Relaxed structures: P42/mnm IrO2(100) on Fd-3m Ca2Ta2O7(110)

6 cells of IrO2(100) on 1 of Ca2Ta2O7(110), with [01-2] along [1-10]; the film is strained by −4.9% and −4.9% in the plane and +6.3% along its normal. The learned potential PET-MAD placed the film on the substrate, for up to three pairs of terminations. DFT then relaxed up to 6 Å on each side of the interface, with the rest of the substrate held and the rest of the film rigid, and the same atoms of each slab alone.

The interface (20 Ca, 36 Ir, 142 O and 20 Ta atoms), relaxed in r2SCAN+rVV10:
218
Lattice="7.3624 0 0 0 10.412 0 0 0 48" pbc="T T F"
O 1.496 2.85 6.84
O 5.858 2.854 6.843
Ta 7.36 3.796 7.339
Ca 3.674 3.957 7.348
O 1.374 5.404 7.597
O 5.997 5.409 7.597
O 3.683 6.171 8.757
Ca 1.878 1.303 8.961
Ca 5.479 1.301 8.963
O 3.678 2.781 9.107
O 7.361 3.283 9.139
O 0.001 7.269 9.065
O 3.68 10.106 9.096
Ta 1.757 6.418 9.152
Ta 5.605 6.418 9.152
O 7.361 0.306 9.291
O 2.258 7.916 10.307
O 5.108 7.92 10.308
O 1.47 5.216 10.536
O 5.891 5.217 10.537
Ta 3.681 9.238 10.714
Ca 0 9.182 10.846
Ta 0 3.818 11.012
Ca 3.681 3.782 11.069
O 2.255 0.044 11.374
O 5.104 0.046 11.376
O 1.455 2.666 11.358
O 5.905 2.667 11.357
O 0 0.595 12.77
Ta 1.841 1.302 12.77
Ta 5.522 1.302 12.77
O 3.681 2.008 12.77
O 0 4.611 12.77
O 3.681 5.206 12.77
Ca 1.841 6.508 12.77
Ca 5.522 6.508 12.77
O 0 7.809 12.77
O 3.681 8.404 12.77
O 2.261 0 14.19
O 5.101 0 14.19
O 1.42 2.603 14.19
O 5.943 2.603 14.19
Ta 0 3.905 14.611
Ca 3.681 3.905 14.611
Ca 0 9.111 14.611
Ta 3.681 9.111 14.611
O 1.42 5.206 15.031
O 5.943 5.206 15.031
O 2.261 7.809 15.031
O 5.101 7.809 15.031
O 0 0 16.451
Ca 1.841 1.302 16.451
Ca 5.522 1.302 16.451
O 3.681 2.603 16.451
O 0 3.198 16.451
O 3.681 5.801 16.451
Ta 1.841 6.508 16.451
Ta 5.522 6.508 16.451
O 0 7.214 16.451
O 3.681 9.817 16.451
O 1.42 5.206 17.871
O 5.943 5.206 17.871
O 2.261 7.809 17.871
O 5.101 7.809 17.871
Ta 0 3.905 18.292
Ca 3.681 3.905 18.292
Ca 0 9.111 18.292
Ta 3.681 9.111 18.292
O 2.261 0 18.713
O 5.101 0 18.713
O 1.42 2.603 18.713
O 5.943 2.603 18.713
O 0.01 0.624 20.119
Ta 1.857 1.264 20.105
Ta 5.516 1.264 20.1
O 3.692 2.031 20.112
O 7.341 4.597 20.147
O 3.678 5.213 20.14
Ca 1.883 6.612 20.062
Ca 5.465 6.615 20.096
O 7.358 7.841 20.148
O 3.67 8.459 20.123
O 5.134 0.008 21.503
O 1.453 2.658 21.52
O 2.293 0.082 21.55
O 5.922 2.621 21.555
Ca 3.681 3.745 21.847
Ta 0.003 3.773 21.919
Ca 7.349 9.227 22.022
Ta 3.701 9.261 22.173
O 5.865 5.207 22.33
O 1.467 5.264 22.267
O 5.073 7.852 22.419
O 2.18 7.999 22.45
O 0.042 0.294 23.624
Ta 1.732 6.506 23.591
Ta 5.562 6.436 23.656
O 0.028 3.301 23.837
O 7.289 7.288 23.811
O 3.773 10.024 23.833
O 3.657 2.774 23.915
Ca 1.973 1.131 24.128
Ca 5.564 1.284 24.139
O 3.626 6.277 24.066
O 1.297 5.371 25.018
O 5.808 5.187 25.113
Ca 3.539 4.241 25.524
Ta 7.353 4.005 25.652
O 6.53 2.373 26.266
O 2.391 0.671 26.663
O 1.626 3.564 26.663
O 4.628 7.976 27.193
O 7.125 9.727 27.151
O 4.256 2.949 27.329
O 2.109 6.343 27.308
O 6.791 4.817 27.422
Ir 3.521 1.302 28.131
Ir 6.041 3.073 28.144
Ir 1.402 10.153 28.072
Ir 1.282 4.8 28.193
Ir 3.76 6.618 28.209
Ir 6.262 8.367 28.154
O 3.214 9.879 28.808
O 5.361 1.412 28.943
O 0.483 3.192 29.015
O 3.056 4.932 29.016
O 5.541 6.729 29.027
O 0.666 8.527 29.022
O 0.594 0.551 29.734
O 5.477 4.056 29.745
O 0.613 5.852 29.718
O 3.032 2.296 29.764
O 5.564 9.179 29.804
O 3.132 7.423 29.884
Ir 6.137 0.5 30.503
Ir 1.223 2.238 30.535
Ir 6.189 5.725 30.542
Ir 3.738 9.159 30.546
Ir 3.71 3.974 30.551
Ir 1.282 7.483 30.553
O 4.37 0.423 31.363
O 6.812 2.144 31.368
O 1.927 3.873 31.39
O 4.418 5.603 31.409
O 6.862 7.362 31.395
O 1.968 9.109 31.398
O 1.937 1.287 32.098
O 4.384 3.019 32.117
O 6.851 4.751 32.104
O 1.934 6.488 32.112
O 6.851 9.973 32.087
O 4.388 8.248 32.16
Ir 3.713 1.373 32.941
Ir 6.165 3.108 32.943
Ir 1.259 4.845 32.947
Ir 3.72 6.579 32.947
Ir 6.173 8.321 32.946
Ir 1.264 10.06 32.941
O 5.493 1.467 33.782
O 0.584 3.202 33.782
O 3.038 4.938 33.782
O 5.493 6.673 33.782
O 0.584 8.408 33.782
O 3.038 10.144 33.782
O 0.584 0.602 34.503
O 3.038 2.337 34.503
O 5.492 4.073 34.503
O 0.584 5.808 34.503
O 3.038 7.543 34.503
O 5.492 9.279 34.503
Ir 6.172 0.51 35.332
Ir 1.264 2.245 35.332
Ir 3.718 3.981 35.332
Ir 6.172 5.716 35.332
Ir 1.264 7.452 35.332
Ir 3.718 9.187 35.332
O 4.391 0.423 36.161
O 6.845 2.158 36.161
O 1.937 3.893 36.161
O 4.391 5.629 36.161
O 6.845 7.364 36.161
O 1.937 9.1 36.161
O 1.939 1.292 36.888
O 4.393 3.027 36.888
O 6.847 4.762 36.888
O 1.939 6.497 36.888
O 4.393 8.233 36.888
O 6.847 9.968 36.888
Ir 3.716 1.381 37.727
Ir 6.17 3.116 37.727
Ir 1.262 4.851 37.727
Ir 3.716 6.587 37.727
Ir 6.17 8.322 37.727
Ir 1.262 10.057 37.727
O 5.529 1.42 38.499
O 0.62 3.156 38.499
O 3.074 4.891 38.499
O 5.529 6.626 38.499
O 0.62 8.362 38.499
O 3.074 10.097 38.499
O 0.578 0.612 39.272
O 3.032 2.347 39.272
O 5.486 4.082 39.272
O 0.578 5.818 39.272
O 3.032 7.553 39.272
O 5.486 9.288 39.272
Ir 6.144 0.551 40.122
Ir 1.236 2.287 40.122
Ir 3.69 4.022 40.122
Ir 6.144 5.757 40.122
Ir 1.236 7.493 40.122
Ir 3.69 9.228 40.122
O 4.593 0.142 41.166
O 7.047 1.878 41.166
O 2.139 3.613 41.166
O 4.593 5.348 41.166
O 7.047 7.084 41.166
O 2.139 8.819 41.166

The slab of Fd-3m Ca2Ta2O7(110) alone (20 Ca, 70 O and 20 Ta atoms), relaxed in r2SCAN+rVV10:
110
Lattice="7.3624 0 0 0 10.412 0 0 0 33.6" pbc="T T F"
O 1.496 2.85 7.212
O 5.858 2.854 7.215
Ta 7.36 3.796 7.71
Ca 3.674 3.957 7.72
O 1.374 5.404 7.969
O 5.997 5.409 7.969
O 3.683 6.171 9.129
Ca 1.878 1.303 9.333
Ca 5.479 1.301 9.335
O 0.001 7.269 9.437
O 3.678 2.781 9.479
O 7.361 3.283 9.511
Ta 1.757 6.418 9.523
Ta 5.605 6.418 9.524
O 3.68 10.106 9.468
O 7.361 0.306 9.663
O 2.258 7.916 10.679
O 5.108 7.92 10.68
O 1.47 5.216 10.908
O 5.891 5.217 10.909
Ta 3.681 9.238 11.086
Ca 0 9.182 11.218
Ta 0 3.818 11.384
Ca 3.681 3.782 11.441
O 2.255 0.044 11.746
O 5.104 0.046 11.748
O 1.455 2.666 11.73
O 5.905 2.667 11.729
O 0 0.595 13.142
Ta 1.841 1.302 13.142
Ta 5.522 1.302 13.142
O 3.681 2.008 13.142
O 0 4.611 13.142
O 3.681 5.206 13.142
Ca 1.841 6.508 13.142
Ca 5.522 6.508 13.142
O 0 7.809 13.142
O 3.681 8.404 13.142
O 2.261 0 14.562
O 5.101 0 14.562
O 1.42 2.603 14.562
O 5.943 2.603 14.562
Ta 0 3.905 14.983
Ca 3.681 3.905 14.983
Ca 0 9.111 14.983
Ta 3.681 9.111 14.983
O 1.42 5.206 15.403
O 5.943 5.206 15.403
O 2.261 7.809 15.403
O 5.101 7.809 15.403
O 0 0 16.823
Ca 1.841 1.302 16.823
Ca 5.522 1.302 16.823
O 3.681 2.603 16.823
O 0 3.198 16.823
O 3.681 5.801 16.823
Ta 1.841 6.508 16.823
Ta 5.522 6.508 16.823
O 0 7.214 16.823
O 3.681 9.817 16.823
O 1.42 5.206 18.243
O 5.943 5.206 18.243
O 2.261 7.809 18.243
O 5.101 7.809 18.243
Ta 0 3.905 18.664
Ca 3.681 3.905 18.664
Ca 0 9.111 18.664
Ta 3.681 9.111 18.664
O 2.261 0 19.084
O 5.101 0 19.084
O 1.42 2.603 19.084
O 5.943 2.603 19.084
O 0 0.631 20.484
Ta 1.854 1.251 20.483
Ta 5.51 1.251 20.483
O 3.682 2.032 20.482
O 0 4.678 20.503
O 3.681 5.264 20.476
Ca 1.897 6.659 20.468
Ca 5.465 6.659 20.468
O 0 7.865 20.544
O 3.681 8.469 20.516
O 2.256 0.044 21.913
O 5.107 0.043 21.912
O 1.44 2.661 21.883
O 5.924 2.661 21.882
Ta 0 3.829 22.222
Ca 3.682 3.813 22.159
Ca 0 9.185 22.482
Ta 3.682 9.262 22.621
O 1.485 5.221 22.741
O 5.878 5.221 22.74
O 2.26 7.933 22.962
O 5.103 7.932 22.961
O 0 0.321 23.996
O 3.682 2.827 24.14
O 0 3.288 24.113
Ta 1.759 6.422 24.114
Ta 5.604 6.422 24.114
O 0 7.271 24.183
O 3.682 10.137 24.22
Ca 1.858 1.362 24.291
Ca 5.505 1.362 24.297
O 3.682 6.185 24.518
O 1.367 5.41 25.666
O 5.996 5.41 25.665
Ta 0.001 3.808 25.908
Ca 3.681 3.977 25.91
O 1.5 2.858 26.396
O 5.864 2.857 26.396

The strained slab of P42/mnm IrO2(100) alone (36 Ir and 72 O atoms), relaxed in r2SCAN+rVV10:
108
Lattice="7.3624 0 0 0 10.412 0 0 0 28" pbc="T T F"
O 2.1 1.134 7.051
O 4.554 2.869 7.052
O 7.009 4.604 7.051
O 2.1 6.34 7.052
O 4.555 8.075 7.051
O 7.008 9.811 7.052
Ir 3.727 1.438 7.997
Ir 6.181 3.173 7.997
Ir 1.273 4.908 7.997
Ir 3.727 6.644 7.997
Ir 6.181 8.379 7.997
Ir 1.273 10.114 7.997
O 5.562 1.446 8.801
O 0.653 3.182 8.802
O 3.108 4.917 8.8
O 5.562 6.653 8.802
O 0.654 8.388 8.8
O 3.108 10.124 8.802
O 0.683 0.538 9.676
O 3.135 2.272 9.676
O 5.591 4.008 9.676
O 0.681 5.742 9.676
O 3.137 7.479 9.676
O 5.589 9.214 9.676
Ir 6.203 0.538 10.393
Ir 1.294 2.275 10.395
Ir 3.749 4.009 10.393
Ir 6.202 5.746 10.395
Ir 1.295 7.479 10.393
Ir 3.748 9.216 10.395
O 4.425 0.451 11.239
O 6.877 2.186 11.239
O 1.97 3.922 11.239
O 4.423 5.656 11.239
O 6.879 7.392 11.24
O 1.969 9.126 11.239
O 1.968 1.322 11.986
O 4.423 3.056 11.985
O 6.876 4.792 11.986
O 1.968 6.527 11.985
O 4.422 8.263 11.986
O 6.876 9.997 11.985
Ir 3.755 1.398 12.804
Ir 6.209 3.134 12.804
Ir 1.301 4.869 12.804
Ir 3.755 6.604 12.804
Ir 6.209 8.34 12.804
Ir 1.301 10.075 12.804
O 5.533 1.488 13.64
O 0.625 3.223 13.64
O 3.079 4.959 13.64
O 5.533 6.694 13.64
O 0.625 8.429 13.64
O 3.079 10.165 13.64
O 0.624 0.623 14.361
O 3.078 2.358 14.361
O 5.532 4.094 14.361
O 0.624 5.829 14.361
O 3.078 7.564 14.361
O 5.532 9.3 14.361
Ir 6.213 0.531 15.19
Ir 1.304 2.266 15.19
Ir 3.759 4.002 15.19
Ir 6.213 5.737 15.19
Ir 1.304 7.472 15.19
Ir 3.759 9.208 15.19
O 4.431 0.444 16.019
O 6.885 2.179 16.019
O 1.977 3.914 16.019
O 4.431 5.65 16.019
O 6.885 7.385 16.019
O 1.977 9.12 16.019
O 1.979 1.312 16.746
O 4.434 3.048 16.746
O 6.888 4.783 16.746
O 1.979 6.518 16.746
O 4.434 8.254 16.746
O 6.888 9.989 16.746
Ir 3.757 1.402 17.585
Ir 6.211 3.137 17.585
Ir 1.302 4.872 17.585
Ir 3.757 6.608 17.585
Ir 6.211 8.343 17.585
Ir 1.302 10.078 17.585
O 5.569 1.441 18.357
O 0.66 3.176 18.357
O 3.115 4.912 18.357
O 5.569 6.647 18.357
O 0.66 8.383 18.357
O 3.115 10.118 18.357
O 0.618 0.632 19.13
O 3.072 2.368 19.13
O 5.527 4.103 19.13
O 0.618 5.838 19.13
O 3.072 7.574 19.13
O 5.527 9.309 19.13
Ir 6.184 0.572 19.98
Ir 1.276 2.308 19.98
Ir 3.73 4.043 19.98
Ir 6.184 5.778 19.98
Ir 1.276 7.514 19.98
Ir 3.73 9.249 19.98
O 4.633 0.163 21.024
O 7.087 1.898 21.024
O 2.179 3.634 21.024
O 4.633 5.369 21.024
O 7.087 7.104 21.024
O 2.179 8.84 21.024
